Computed properties of NaPoSe2 (I41/amd)

The starting structure is a guess, made by putting other elements into another crystal's structure, with its cell estimated from like compounds, by learned potentials and a fit to DFT's volumes.

Method
We optimised the atoms and lattice with plane-wave r2SCAN in our DFT code, keeping the symmetry. For comparison we relaxed it with PBEsol (our DFT code) and the machine-learned potential PET-MAD-S 1.6.

Computing times, on virtual CPUs of a shared Intel Xeon server
Method | k-points | One run
r2SCAN (our DFT code) | 9×9×9 | 1.7 min on 4 CPUs
r2SCAN (VASP) | 9×9×9 | not given
PBEsol (our DFT code) | 9×9×9 | 2.3 min on 2 CPUs
r2SCAN+D3(BJ)+SOC (our DFT code) | 9×9×9 | 3.1 min on 8 CPUs
HSE06 (our DFT code) | 9×9×9 | 6 min on 16 CPUs
PET-MAD-S 1.6 | n/a | under 1 s on 1 CPU
One run is the wall time to compute the 8-atom cell from scratch, at fixed geometry with those k-points, plus any analysis of its bands, orbitals and charges, which differs between methods.

Spin-orbit coupling splits the 6p bands of Po by 2 eV or more, so the gaps, masses and densities of states of a method without it are rough. The density of states is a broadened average over interpolated bands, and can be 20% or more from the value at the Fermi level itself.

Structure
The crystal is tetragonal, I41/amd (No. 141, origin choice 1), with a = 6.034 Å, c = 11.905 Å. Its sites are Na 4b (0, 0, 1/2); Se 8e (0, 0, 0.2405); Po 4a (0, 0, 0).

Stability
At 0 K, PET-MAD-S 1.6 finds no imaginary vibration in a supercell of 64 atoms.

Properties
Property | r2SCAN | PBEsol | PET-MAD-S 1.6
Formation energy (eV/atom) | −0.611 | −0.527 | −0.625
Volume per atom (Å³) | 27.09 | 26.51 | 27.04
Bulk modulus (GPa) | n/a | 42 | 41
Density of states at E_F (states/eV per atom) | 0.21 | 0.22 | n/a
Highest phonon at Γ (cm⁻¹) | n/a | 164 | 167

It has no band gap in r2SCAN, and the states at the Fermi level are mainly Po p and Se p. It has none in HSE06 either.